Relaxed point defects in KGaP2 (P212121)

Each is one defect in a periodic cell, named by the atoms that it adds and removes. Nearby atoms may have rearranged, and its site needn't be the most stable one. Unless it was free, the lattice is the bulk crystal's, which may come from another functional.

One interstitial Ga atom (Ga17K16P32, charge +2, atomic moments summing to 0.6 μB), relaxed in r2SCAN:
65
Lattice="10.4947 0 0 5.2473 -10.4829 0 0 0 -14.5615" pbc="T T T"
Ga 13.816 -10.376 -14.514
Ga 8.565 -10.34 -14.523
Ga 5.905 -7.738 -14.492
Ga 11.213 -7.718 -14.503
P 9.271 -3.307 -13.328
P 4.045 -3.224 -13.334
P 7.741 -1.765 -13.255
P 2.503 -1.684 -13.252
P 9.374 -8.511 -13.181
P 14.583 -8.52 -13.182
P 7.872 -6.922 -13.198
P 13.044 -6.94 -13.187
K 5.628 -5.236 -11.72
K 11.919 -9.756 -11.631
K 12.055 -4.33 -11.561
K 6.627 -9.681 -11.501
Ga 8.936 -5.125 -11.499
K 3.909 -1.918 -10.269
K 9.054 -1.869 -10.252
K 3.766 -7.356 -10.086
K 9.553 -7.771 -9.849
P 7.931 -4.634 -8.827
P 6.414 -6.196 -8.679
P 13.195 -9.783 -8.57
P 11.745 -6.055 -8.626
P 2.788 -4.515 -8.606
P 1.128 -0.927 -8.569
P 6.376 -0.813 -8.631
P 7.92 -9.889 -8.547
Ga 9.828 -5.299 -7.422
Ga 7.164 -2.701 -7.43
Ga 7.174 -8.009 -7.312
Ga 12.44 -7.938 -7.276
Ga 4.61 -5.325 -7.322
Ga 1.95 -2.734 -7.278
Ga 4.55 -0.088 -7.251
Ga 9.796 -0.08 -7.274
P 9.018 -7.118 -6.096
P 10.559 -3.511 -6.05
P 8.992 -1.972 -6.081
P 5.349 -8.724 -5.984
P 10.574 -8.676 -6.019
P 3.81 -7.147 -6.013
P 5.417 -3.501 -6.041
P 3.828 -1.975 -5.986
K 11.748 -5.976 -4.358
K 6.515 -6.013 -4.301
K 1.259 -0.775 -4.347
K 6.516 -0.72 -4.334
K 9.259 -8.517 -3.014
K 14.499 -8.502 -2.982
K 4.031 -3.271 -2.975
K 9.244 -3.268 -3.031
P 11.973 -9.565 -1.25
P 10.416 -5.937 -1.317
P 6.677 -4.347 -1.324
P 11.93 -4.345 -1.311
P 5.149 -0.623 -1.283
P 10.405 -0.642 -1.277
P 6.702 -9.551 -1.247
P 5.149 -5.924 -1.247
Ga 8.542 -5.156 -0.106
Ga 3.279 -5.125 -0.006
Ga 5.915 -2.486 -0.017
Ga 11.224 -2.479 -0.011

One interstitial Ga atom (Ga17K16P32, charge -2, atomic moments summing to 0.4 μB), relaxed in r2SCAN:
65
Lattice="10.4947 0 0 5.2473 -10.4829 0 0 0 -14.5615" pbc="T T T"
Ga 8.43 -5.277 -14.519
Ga 5.761 -2.641 -14.512
Ga 3.158 -0.039 -14.545
P 12.84 -7.176 -13.61
P 14.427 -8.698 -13.346
P 9.23 -8.611 -13.267
P 3.866 -3.464 -13.269
P 2.311 -1.88 -13.305
P 7.611 -1.827 -13.265
P 7.618 -7.101 -13.213
P 9.179 -3.404 -13.24
Ga 10.875 -6.536 -12.35
K 11.87 -9.721 -11.27
K 6.596 -4.275 -11.335
K 6.187 -9.253 -11.044
K 11.358 -3.748 -10.814
K 3.736 -6.495 -10.681
K 3.616 -1.76 -10.471
K 8.879 -1.603 -10.089
K 9.275 -7.275 -9.771
P 14.039 -9.11 -8.939
P 6.075 -1.354 -8.851
P 8.032 -9.806 -8.522
P 6.498 -6.076 -8.541
P 8.091 -4.523 -8.509
P 1.262 -0.891 -8.472
P 11.867 -5.916 -8.445
P 2.932 -4.376 -8.425
Ga 12.79 -7.871 -7.457
Ga 4.708 -0.193 -7.412
Ga 15.187 -10.31 -7.349
Ga 7.144 -2.681 -7.338
Ga 7.266 -7.948 -7.236
Ga 9.941 -5.216 -7.217
Ga 4.725 -5.25 -7.129
Ga 2.078 -2.632 -7.099
P 10.859 -8.749 -6.236
P 9.251 -7.213 -6.087
P 9.043 -1.74 -6.119
P 10.588 -3.325 -5.922
P 5.52 -8.626 -5.782
P 3.946 -7.087 -5.814
P 5.472 -3.423 -5.769
P 3.906 -1.847 -5.77
K 11.768 -5.987 -4.468
K 6.56 -0.72 -4.361
K 1.191 -0.798 -4.302
K 6.697 -6.009 -4.236
K 9.171 -8.844 -3.301
K 9.041 -3.275 -3.085
K 3.916 -3.432 -2.963
K 14.391 -8.568 -2.936
P 10.141 -6.009 -1.515
P 11.77 -9.793 -1.403
P 11.741 -4.481 -1.435
P 10.265 -0.797 -1.353
P 6.585 -9.721 -1.317
P 5.041 -6.025 -1.306
P 6.573 -4.456 -1.254
P 4.969 -0.85 -1.311
Ga 10.935 -7.88 -0.28
Ga 3.11 -5.236 -0.107
Ga 8.396 -0.056 -0.051
Ga 5.815 -7.878 0.001
Ga 10.999 -2.673 -0.042

One interstitial P atom (Ga16K16P33, charge +1), relaxed in r2SCAN:
65
Lattice="10.4947 0 0 5.2473 -10.4829 0 0 0 -14.5615" pbc="T T T"
Ga 8.488 -10.472 -14.551
Ga 13.725 -10.468 -14.521
Ga 5.872 -7.797 -14.537
Ga 11.135 -2.574 -14.528
P 9.275 -8.599 -13.294
P 14.499 -8.585 -13.268
P 7.724 -7.041 -13.266
P 12.938 -7.029 -13.291
P 4.045 -3.382 -13.273
P 9.282 -3.386 -13.254
P 2.486 -1.827 -13.239
P 7.707 -1.84 -13.24
K 6.609 -9.718 -11.676
K 11.804 -9.743 -11.71
K 6.606 -4.507 -11.601
K 11.877 -4.459 -11.592
K 3.961 -1.894 -10.35
K 9.2 -7.066 -10.34
K 3.9 -7.045 -10.349
K 9.142 -1.925 -10.346
P 13.167 -9.62 -8.785
P 1.346 -0.774 -8.776
P 8.085 -9.651 -8.635
P 11.715 -5.959 -8.585
P 2.813 -4.441 -8.585
P 8.013 -4.445 -8.568
P 6.442 -0.752 -8.638
P 6.487 -6.029 -8.521
Ga 15.148 -10.382 -7.782
Ga 9.885 -10.425 -7.287
Ga 7.336 -7.879 -7.267
Ga 12.454 -7.842 -7.324
Ga 9.882 -5.169 -7.257
Ga 2.051 -2.573 -7.318
Ga 7.173 -2.591 -7.336
Ga 4.619 -5.234 -7.246
P 9.22 -1.684 -6.302
P 5.268 -8.746 -6.168
P 10.668 -8.602 -5.965
P 3.804 -7.115 -5.987
P 5.427 -3.372 -5.97
P 10.694 -3.284 -6.01
P 3.878 -1.805 -6.002
P 9.115 -7.039 -5.947
P 9.705 -0.009 -4.958
K 6.513 -6.024 -4.283
K 11.765 -5.919 -4.309
K 6.552 -0.636 -4.294
K 1.787 -1.204 -3.68
K 4.145 -3.436 -2.982
K 9.194 -3.234 -2.997
K 9.209 -8.535 -2.932
K 14.353 -8.425 -2.753
P 10.358 -5.959 -1.359
P 6.62 -9.655 -1.255
P 11.871 -9.694 -1.281
P 5.132 -5.975 -1.307
P 6.683 -4.424 -1.305
P 11.913 -4.392 -1.329
P 5.069 -0.765 -1.312
P 10.326 -0.739 -1.217
Ga 11.113 -7.803 -0.036
Ga 3.266 -5.211 -0.023
Ga 8.528 -5.222 -0.014
Ga 5.885 -2.588 -0.006

One interstitial P atom (Ga16K16P33, charge +3), relaxed in r2SCAN:
65
Lattice="10.4947 0 0 5.2473 -10.4829 0 0 0 -14.5615" pbc="T T T"
Ga 8.511 -5.123 -14.551
Ga 5.941 -2.573 -14.529
Ga 11.152 -2.636 -14.524
Ga 8.567 -0.078 -14.518
Ga 3.295 -0.046 -14.539
Ga 11.143 -7.837 -14.444
P 7.675 -7.177 -13.563
P 4.248 -8.422 -13.45
P 13.089 -7.04 -13.253
P 4.088 -3.394 -13.281
P 2.517 -1.878 -13.268
P 9.232 -8.677 -13.196
P 9.31 -3.385 -13.165
P 7.76 -1.818 -13.159
P 5.894 -7.204 -12.344
K 11.911 -4.553 -11.607
K 6.441 -10.164 -11.528
K 11.851 -9.716 -11.55
K 6.543 -4.281 -11.399
K 8.994 -7.165 -10.263
K 3.879 -1.91 -10.256
K 9.166 -2.036 -10.089
K 3.873 -7.17 -10.043
P 7.983 -9.752 -8.57
P 13.231 -9.756 -8.587
P 11.667 -6.046 -8.624
P 2.716 -4.471 -8.61
P 6.429 -0.803 -8.596
P 1.202 -0.794 -8.474
P 6.453 -5.999 -8.387
P 7.967 -4.526 -8.406
Ga 15.054 -10.477 -7.262
Ga 7.227 -7.946 -7.266
Ga 12.449 -7.895 -7.311
Ga 1.961 -2.68 -7.255
Ga 7.17 -2.601 -7.256
Ga 4.601 -0.015 -7.268
Ga 9.898 -5.3 -7.246
Ga 4.499 -5.186 -7.24
P 10.664 -8.685 -5.963
P 5.35 -8.623 -6.006
P 9.09 -7.164 -5.995
P 3.781 -7.078 -6.013
P 5.347 -3.371 -5.955
P 10.619 -3.441 -5.968
P 9.056 -1.876 -6
P 3.798 -1.839 -5.966
K 6.549 -5.912 -4.406
K 1.228 -0.709 -4.4
K 11.779 -5.992 -4.236
K 6.542 -0.773 -4.224
K 14.4 -8.614 -3.092
K 9.26 -8.601 -2.989
K 9.277 -3.38 -3.025
K 3.89 -3.204 -2.957
P 5.107 -5.868 -1.52
P 6.705 -9.821 -1.411
P 11.897 -4.489 -1.252
P 6.71 -4.363 -1.335
P 10.359 -0.822 -1.298
P 5.177 -0.73 -1.257
P 11.96 -9.651 -1.173
P 10.344 -6.037 -1.206
Ga 5.944 -7.793 -0.512
Ga 3.329 -5.211 -0.029

One interstitial P atom (Ga16K16P33, charge -1), loosely relaxed in r2SCAN:
65
Lattice="10.4947 0 0 5.2473 -10.4829 0 0 0 -14.5615" pbc="T T T"
Ga 3.239 -5.213 -14.558
Ga 11.07 -2.601 -14.55
Ga 8.497 -5.245 -14.506
Ga 5.827 -2.597 -14.485
Ga 3.159 -0.03 -14.537
Ga 8.409 -0.042 -14.546
P 14.469 -8.63 -13.327
P 12.901 -7.084 -13.328
P 9.232 -8.667 -13.249
P 7.681 -7.099 -13.242
P 3.971 -3.402 -13.223
P 9.247 -3.387 -13.21
P 2.403 -1.857 -13.22
P 7.671 -1.836 -13.173
K 6.55 -9.76 -11.624
K 6.564 -4.539 -11.568
K 11.85 -4.462 -11.574
K 11.866 -9.672 -11.499
K 3.955 -7.125 -10.339
K 9.174 -7.124 -10.307
K 4.061 -1.908 -10.314
K 9.19 -1.908 -10.241
P 8.16 -9.751 -8.777
P 11.797 -6.018 -8.761
P 1.386 -0.879 -8.824
P 2.912 -4.49 -8.691
P 8.036 -4.51 -8.678
P 13.434 -9.66 -8.551
P 6.485 -6.083 -8.574
P 6.606 -0.731 -8.613
Ga 7.365 -7.954 -7.38
Ga 9.957 -5.238 -7.44
Ga 2.125 -2.65 -7.396
Ga 7.327 -2.638 -7.365
Ga 10.093 -0.098 -7.39
Ga 9.946 -10.46 -7.35
Ga 12.541 -7.788 -7.313
Ga 4.673 -5.227 -7.238
P 10.693 -8.605 -6.075
P 9.148 -7.046 -6.134
P 10.772 -3.448 -6.117
P 9.22 -1.911 -6.138
P 6.054 -9.23 -5.968
P 5.529 -3.358 -6.028
P 3.931 -1.827 -6.04
P 3.529 -6.728 -5.84
P 4.506 -8.347 -4.792
K 7.063 -0.312 -4.429
K 6.529 -6.061 -4.327
K 11.455 -5.945 -4.285
K 1.309 -1.119 -4.065
K 9.063 -8.826 -3.244
K 4.064 -3.487 -3.161
K 9.123 -3.356 -3.121
K 13.754 -7.888 -2.161
P 11.732 -9.813 -1.274
P 6.574 -9.717 -1.283
P 10.287 -6.025 -1.311
P 5.166 -5.9 -1.255
P 11.855 -4.454 -1.317
P 4.958 -0.871 -1.282
P 10.25 -0.785 -1.285
P 6.694 -4.371 -1.224
Ga 11.032 -7.89 -0.018
Ga 5.861 -7.826 -0.023

One interstitial P atom (Ga16K16P33, charge -3), loosely relaxed in r2SCAN:
65
Lattice="10.4947 0 0 5.2473 -10.4829 0 0 0 -14.5615" pbc="T T T"
Ga 5.832 -2.674 -14.53
P 7.668 -7.161 -13.454
P 14.475 -8.697 -13.402
P 12.893 -7.161 -13.359
P 9.253 -8.722 -13.317
P 3.931 -3.451 -13.27
P 9.24 -3.455 -13.304
P 2.35 -1.894 -13.346
P 7.696 -1.879 -13.27
P 6.95 -6.614 -11.583
K 11.696 -4.576 -11.534
K 11.945 -9.743 -11.341
K 6.197 -9.628 -11.205
K 6.318 -3.744 -10.955
K 4.033 -6.627 -10.564
K 3.483 -1.749 -10.419
K 9.051 -1.802 -9.985
K 9.37 -7.33 -9.886
P 13.979 -9.204 -8.912
P 6.051 -1.329 -8.831
P 8.025 -9.763 -8.475
P 11.845 -5.919 -8.518
P 2.906 -4.366 -8.471
P 6.498 -6.037 -8.377
P 8.085 -4.526 -8.406
P 1.262 -0.846 -8.403
Ga 12.766 -7.875 -7.477
Ga 4.694 -0.164 -7.379
Ga 15.162 -10.314 -7.302
Ga 7.125 -2.67 -7.302
Ga 7.274 -7.926 -7.176
Ga 9.955 -5.239 -7.192
Ga 4.685 -5.205 -7.091
Ga 2.08 -2.626 -7.106
P 10.873 -8.743 -6.187
P 9.051 -1.768 -6.066
P 9.274 -7.21 -6.01
P 10.616 -3.342 -5.904
P 5.461 -8.598 -5.773
P 3.882 -7.067 -5.822
P 3.885 -1.819 -5.759
P 5.441 -3.385 -5.738
K 11.774 -5.993 -4.397
K 1.198 -0.748 -4.363
K 6.66 -5.983 -4.321
K 6.578 -0.738 -4.323
K 9.25 -8.801 -3.193
K 9.133 -3.372 -3.066
K 14.386 -8.595 -2.958
K 3.924 -3.401 -2.931
P 6.607 -9.789 -1.407
P 11.832 -9.792 -1.364
P 10.281 -6.085 -1.417
P 5.059 -6.041 -1.375
P 11.85 -4.536 -1.38
P 10.278 -0.85 -1.406
P 6.614 -4.475 -1.326
P 5.046 -0.87 -1.32
Ga 5.819 -7.926 -0.13
Ga 11.054 -7.928 -0.084
Ga 8.467 -5.28 -0.053
Ga 11.046 -2.687 -0.094
Ga 8.449 -0.077 -0.068
Ga 3.21 -5.308 -0.04
Ga 3.191 -0.062 -0.036

One interstitial P atom (Ga16K16P33, charge +2, atomic moments summing to 0.5 μB), relaxed in r2SCAN:
65
Lattice="10.4947 0 0 5.2473 -10.4829 0 0 0 -14.5615" pbc="T T T"
Ga 3.291 -0.034 -14.55
Ga 11.159 -7.824 -14.455
Ga 5.942 -2.576 -14.529
Ga 11.164 -2.633 -14.534
Ga 8.589 -0.055 -14.501
P 7.657 -7.16 -13.572
P 4.255 -8.418 -13.444
P 13.086 -7.026 -13.25
P 4.092 -3.394 -13.27
P 2.523 -1.869 -13.27
P 9.233 -8.655 -13.223
P 9.318 -3.39 -13.178
P 7.77 -1.819 -13.168
P 5.927 -7.256 -12.289
K 11.856 -9.712 -11.561
K 11.92 -4.546 -11.597
K 6.444 -10.187 -11.511
K 6.54 -4.298 -11.417
K 8.972 -7.175 -10.274
K 3.863 -1.91 -10.242
K 9.15 -2.021 -10.1
K 3.868 -7.166 -10.043
P 7.986 -9.753 -8.582
P 13.232 -9.759 -8.598
P 11.659 -6.049 -8.614
P 2.707 -4.469 -8.598
P 6.42 -0.807 -8.597
P 1.192 -0.81 -8.504
P 6.456 -6.006 -8.374
P 7.967 -4.515 -8.424
Ga 12.447 -7.904 -7.311
Ga 4.59 -0.011 -7.265
Ga 9.814 0 -7.259
Ga 7.236 -7.964 -7.247
Ga 9.884 -5.291 -7.241
Ga 4.499 -5.192 -7.235
Ga 1.954 -2.668 -7.25
Ga 7.168 -2.599 -7.245
P 10.656 -8.677 -5.962
P 5.354 -8.637 -5.982
P 3.782 -7.091 -6.014
P 9.084 -7.144 -5.97
P 10.614 -3.433 -5.961
P 9.047 -1.87 -5.975
P 3.797 -1.842 -5.964
P 5.347 -3.384 -5.948
K 6.533 -5.925 -4.407
K 1.221 -0.72 -4.396
K 11.771 -5.975 -4.256
K 6.521 -0.768 -4.237
K 14.399 -8.613 -3.086
K 9.274 -8.594 -2.979
K 9.277 -3.375 -3.02
K 3.9 -3.202 -2.954
P 5.105 -5.878 -1.521
P 6.72 -9.827 -1.447
P 11.909 -4.471 -1.281
P 6.706 -4.372 -1.338
P 10.359 -0.817 -1.298
P 5.187 -0.726 -1.253
P 11.975 -9.65 -1.169
P 10.359 -6.028 -1.221
Ga 5.93 -7.819 -0.509
Ga 3.328 -5.207 -0.032
Ga 8.519 -5.131 -0.003

K in place of one Ga atom (Ga15K17P32, charge +2), loosely relaxed in r2SCAN:
64
Lattice="10.4947 0 0 5.2473 -10.4829 0 0 0 -14.5615" pbc="T T T"
Ga 3.082 -5.069 -14.388
Ga 5.924 -2.591 -14.431
Ga 11.127 -2.574 -14.406
Ga 8.655 -5.172 -14.241
P 4.343 -7.886 -13.849
P 9.278 -8.661 -13.508
P 12.909 -7.069 -13.225
P 7.79 -1.613 -13.248
P 4.032 -3.319 -13.131
P 9.276 -3.222 -13.071
P 2.483 -1.767 -13.133
P 8.074 -7.045 -12.894
K 6.477 -9.652 -11.66
K 11.661 -9.73 -11.511
K 6.58 -4.535 -11.496
K 11.765 -4.46 -11.439
K 3.879 -7.065 -10.245
K 3.865 -1.902 -10.158
K 9.105 -1.924 -10.126
K 9.202 -7.211 -9.939
P 7.949 -9.736 -8.612
P 13.263 -9.706 -8.634
P 11.72 -5.986 -8.562
P 7.979 -4.494 -8.556
P 1.17 -0.813 -8.567
P 6.45 -0.782 -8.602
P 6.417 -6.034 -8.52
P 2.774 -4.441 -8.549
Ga 9.833 -10.466 -7.336
Ga 15.069 -10.474 -7.288
Ga 7.199 -7.91 -7.272
Ga 12.508 -7.853 -7.337
Ga 7.185 -2.647 -7.293
Ga 4.579 -5.212 -7.221
Ga 9.831 -5.244 -7.249
Ga 1.955 -2.641 -7.25
P 10.673 -8.63 -6.108
P 5.366 -8.649 -5.96
P 9.071 -7.128 -5.979
P 9.047 -1.886 -6.018
P 3.812 -1.791 -5.964
P 3.802 -7.09 -5.948
P 10.608 -3.441 -5.949
P 5.365 -3.348 -5.934
K 6.487 -5.895 -4.502
K 1.073 -0.878 -4.518
K 6.668 -0.656 -4.446
K 11.664 -6.087 -4.241
K 9.12 -9.58 -3.712
K 14.579 -8.636 -3
K 3.937 -3.321 -2.963
K 9.041 -3.343 -2.928
P 6.836 -10.236 -1.694
K 7.774 -7.424 -1.612
P 11.935 -9.646 -1.402
P 11.873 -4.306 -1.257
P 5.244 -0.826 -1.332
P 10.36 -5.865 -1.238
P 10.357 -0.842 -1.215
P 4.86 -6.244 -0.899
P 6.539 -4.725 -0.869
Ga 13.848 -10.235 -0.097
Ga 11.156 -7.816 -0.128
Ga 3.271 -0.203 -0.148

K in place of one Ga atom (Ga15K17P32, charge -2), relaxed in r2SCAN:
64
Lattice="10.4947 0 0 5.2473 -10.4829 0 0 0 -14.5615" pbc="T T T"
Ga 13.841 -10.421 -14.495
Ga 11.184 -7.876 -14.503
Ga 8.508 -5.314 -14.439
P 4.041 -3.404 -13.32
P 9.239 -3.367 -13.269
P 2.457 -1.857 -13.306
P 7.707 -1.805 -13.282
P 9.358 -8.724 -13.238
P 13.026 -7.081 -13.236
P 14.391 -8.775 -12.919
P 8.345 -6.878 -12.674
K 11.675 -4.668 -11.717
K 11.796 -9.842 -11.573
K 6.695 -9.655 -11.646
K 6.625 -4.543 -11.627
K 3.844 -1.901 -10.375
K 9.126 -1.813 -10.384
K 3.868 -7.144 -10.244
K 9.338 -7.361 -9.902
P 7.954 -9.761 -8.564
P 13.203 -9.721 -8.582
P 6.448 -6.018 -8.576
P 11.725 -5.991 -8.56
P 8.009 -4.466 -8.6
P 2.773 -4.444 -8.595
P 1.161 -0.822 -8.565
P 6.412 -0.804 -8.577
Ga 7.197 -7.887 -7.287
Ga 12.457 -7.873 -7.282
Ga 4.601 -5.219 -7.263
Ga 9.845 -5.228 -7.269
Ga 1.968 -2.654 -7.272
Ga 7.193 -2.657 -7.29
Ga 4.573 -0.011 -7.265
Ga 9.792 -0.003 -7.29
P 5.35 -8.635 -6.006
P 10.626 -8.648 -5.988
P 3.801 -7.086 -6.002
P 9.063 -7.096 -6.003
P 10.618 -3.422 -5.957
P 3.813 -1.852 -5.971
P 9.037 -1.876 -5.992
P 5.375 -3.391 -5.949
K 1.162 -0.738 -4.566
K 6.523 -5.885 -4.354
K 11.862 -5.986 -4.169
K 6.548 -0.768 -4.221
K 9.271 -8.629 -2.976
K 14.628 -8.572 -2.898
K 9.227 -3.422 -2.919
K 3.518 -2.814 -2.786
P 6.886 -10.189 -1.78
P 4.832 -5.563 -1.836
P 10.317 -0.845 -1.365
P 12.022 -9.641 -1.305
P 10.291 -6.093 -1.27
P 6.669 -4.477 -1.306
P 11.818 -4.52 -1.264
P 5.221 -0.703 -1.296
K 6.184 -7.673 -0.104
Ga 3.286 -5.274 -0.097
Ga 3.25 -0.026 -0.087
Ga 5.927 -2.603 -0.047
Ga 11.08 -2.633 -0.021

K in place of one Ga atom (Ga15K17P32, charge +1, atomic moments summing to 0.5 μB), relaxed in r2SCAN:
64
Lattice="10.4947 0 0 5.2473 -10.4829 0 0 0 -14.5615" pbc="T T T"
Ga 11.111 -2.567 -14.462
Ga 3.086 -5.083 -14.406
Ga 5.927 -2.565 -14.436
Ga 8.64 -5.152 -14.253
P 4.368 -7.888 -13.898
P 9.338 -8.667 -13.387
P 12.936 -7.069 -13.216
P 4.02 -3.311 -13.154
P 2.46 -1.766 -13.172
P 7.785 -1.609 -13.227
P 9.286 -3.21 -13.084
P 8.111 -6.997 -12.85
K 6.502 -9.617 -11.747
K 11.736 -9.715 -11.515
K 6.586 -4.526 -11.535
K 11.76 -4.485 -11.489
K 3.887 -7.063 -10.279
K 3.849 -1.876 -10.213
K 9.104 -1.924 -10.149
K 9.224 -7.244 -9.946
P 7.944 -9.743 -8.611
P 13.259 -9.711 -8.622
P 11.727 -5.985 -8.574
P 7.971 -4.498 -8.57
P 2.783 -4.439 -8.556
P 1.166 -0.819 -8.568
P 6.443 -0.786 -8.598
P 6.411 -6.039 -8.532
Ga 9.825 -10.476 -7.329
Ga 7.189 -7.913 -7.277
Ga 12.502 -7.853 -7.337
Ga 9.83 -5.247 -7.267
Ga 7.18 -2.655 -7.293
Ga 1.958 -2.645 -7.252
Ga 9.82 -0.004 -7.281
Ga 4.584 -5.219 -7.217
P 10.659 -8.628 -6.112
P 5.363 -8.658 -5.962
P 9.058 -7.12 -5.995
P 10.605 -3.45 -5.961
P 9.04 -1.896 -6.021
P 3.812 -1.802 -5.954
P 3.799 -7.098 -5.949
P 5.37 -3.361 -5.919
K 1.067 -0.909 -4.491
K 6.449 -5.939 -4.38
K 6.666 -0.654 -4.406
K 11.662 -6.099 -4.22
K 9.126 -9.504 -3.654
K 14.607 -8.65 -2.968
K 9.036 -3.393 -2.935
K 3.926 -3.265 -2.901
P 6.833 -10.243 -1.734
P 11.945 -9.622 -1.391
K 7.714 -7.475 -1.416
P 11.859 -4.34 -1.271
P 10.327 -0.884 -1.314
P 5.239 -0.783 -1.311
P 10.336 -5.894 -1.24
P 4.861 -6.223 -0.957
P 6.536 -4.682 -0.916
Ga 13.884 -10.266 -0.121
Ga 11.168 -7.814 -0.077
Ga 3.251 -0.127 -0.129

K in place of one P atom (Ga16K17P31, charge +2), relaxed in r2SCAN:
64
Lattice="10.4947 0 0 5.2473 -10.4829 0 0 0 -14.5615" pbc="T T T"
Ga 3.236 -5.244 -14.559
Ga 8.463 0.001 -14.542
P 9.249 -8.633 -13.352
P 14.504 -8.633 -13.263
P 7.69 -7.092 -13.327
P 12.932 -7.074 -13.258
P 3.99 -3.37 -13.279
P 9.275 -3.421 -13.301
P 7.704 -1.872 -13.292
P 2.424 -1.816 -13.291
K 11.741 -9.827 -11.774
K 6.592 -4.482 -11.736
K 6.626 -9.676 -11.632
K 11.847 -4.484 -11.578
K 9.25 -7.035 -10.411
K 9.147 -1.728 -10.429
K 3.882 -7.118 -10.278
K 3.76 -1.887 -10.309
P 12.985 -9.661 -8.782
P 6.525 -5.753 -8.782
P 6.262 -0.773 -8.651
P 8.099 -4.24 -8.643
P 7.916 -9.56 -8.51
P 2.724 -4.429 -8.487
P 1.098 -0.595 -8.52
P 11.679 -5.96 -8.38
Ga 7.199 -7.542 -7.478
Ga 14.831 -10.205 -7.429
Ga 9.781 -10.413 -7.255
Ga 12.471 -7.916 -7.277
Ga 4.676 -5.253 -7.345
Ga 1.904 -2.523 -7.262
Ga 7.188 -2.499 -7.287
Ga 9.796 -5.06 -7.2
P 4.452 -7.708 -6.454
P 5.378 -3.388 -5.961
P 8.996 -1.563 -5.952
P 10.545 -8.567 -5.908
P 8.988 -6.983 -5.933
P 10.536 -3.149 -5.92
P 3.794 -1.84 -5.949
K 6.847 -9.91 -5.368
K 11.84 -5.853 -4.448
K 6.41 -0.643 -4.271
K 6.487 -5.953 -4.238
K 1.691 -1.868 -3.349
K 14.376 -8.667 -3.057
K 9.011 -3.286 -2.964
K 4.269 -3.468 -2.94
K 9.247 -8.498 -2.84
P 6.591 -9.707 -1.413
P 10.369 -5.976 -1.396
P 11.876 -9.705 -1.302
P 5.055 -6.039 -1.326
P 6.629 -4.496 -1.27
P 11.92 -4.423 -1.345
P 5.071 -0.784 -1.331
P 10.259 -0.76 -1.302
Ga 5.845 -7.866 -0.05
Ga 3.212 -0.004 -0.058
Ga 11.119 -7.813 -0.046
Ga 8.522 -5.275 -0.042
Ga 5.855 -2.609 -0.011
Ga 11.091 -2.596 -0.02

K in place of one P atom (Ga16K17P31, charge -2), relaxed in r2SCAN:
64
Lattice="10.4947 0 0 5.2473 -10.4829 0 0 0 -14.5615" pbc="T T T"
Ga 10.973 -7.863 -14.558
Ga 8.445 -5.219 -14.52
Ga 3.165 -5.137 -14.537
Ga 5.78 -2.522 -14.519
P 2.19 -1.684 -13.576
P 14.501 -8.688 -13.505
P 12.929 -7.106 -13.364
P 3.795 -3.208 -13.321
P 9.192 -8.639 -13.217
P 7.654 -7.054 -13.188
P 9.19 -3.38 -13.176
P 7.604 -1.836 -13.114
K 6.541 -9.726 -11.671
K 11.93 -9.643 -11.593
K 6.501 -4.526 -11.597
K 11.849 -4.371 -11.579
K 3.962 -7.062 -10.428
K 4.151 -1.857 -10.42
K 9.213 -7.09 -10.261
K 9.228 -1.888 -10.224
P 8.268 -9.776 -8.807
P 1.505 -0.864 -8.83
P 11.866 -5.998 -8.586
P 2.968 -4.482 -8.609
P 8.031 -4.514 -8.642
P 6.708 -0.625 -8.644
P 13.503 -9.516 -8.547
P 6.459 -6.091 -8.496
Ga 15.585 -10.259 -7.482
Ga 10.046 -10.443 -7.354
Ga 7.166 -8.165 -7.382
Ga 9.926 -5.2 -7.369
Ga 2.199 -2.623 -7.362
Ga 7.404 -2.538 -7.391
Ga 12.707 -7.717 -7.102
Ga 4.679 -5.262 -7.07
P 9.326 -1.661 -6.222
P 9.086 -7.14 -6.118
P 10.786 -3.293 -6.1
P 10.754 -8.609 -6.046
P 5.637 -3.315 -6.02
P 4.006 -1.796 -6.008
P 3.748 -6.791 -5.552
K 11.484 -5.815 -4.44
K 15.317 -9.654 -4.207
K 6.712 -0.839 -4.151
K 6.615 -6.474 -3.973
K 8.885 -3.736 -3.516
K 4.139 -3.824 -3.329
K 9.512 -8.668 -3.228
K 1.874 -1.498 -3.146
K 13.432 -7.526 -2.269
P 6.939 -9.098 -1.736
P 9.546 -1.31 -1.742
P 10.233 -6.034 -1.364
P 11.812 -4.483 -1.382
P 4.941 -0.815 -1.354
P 11.715 -9.742 -1.287
P 6.64 -4.32 -1.254
P 5.093 -5.842 -1.165
Ga 8.324 -10.274 -0.252
Ga 10.791 -2.588 -0.264
Ga 5.938 -7.789 -0.157
Ga 8.372 -0.149 -0.165
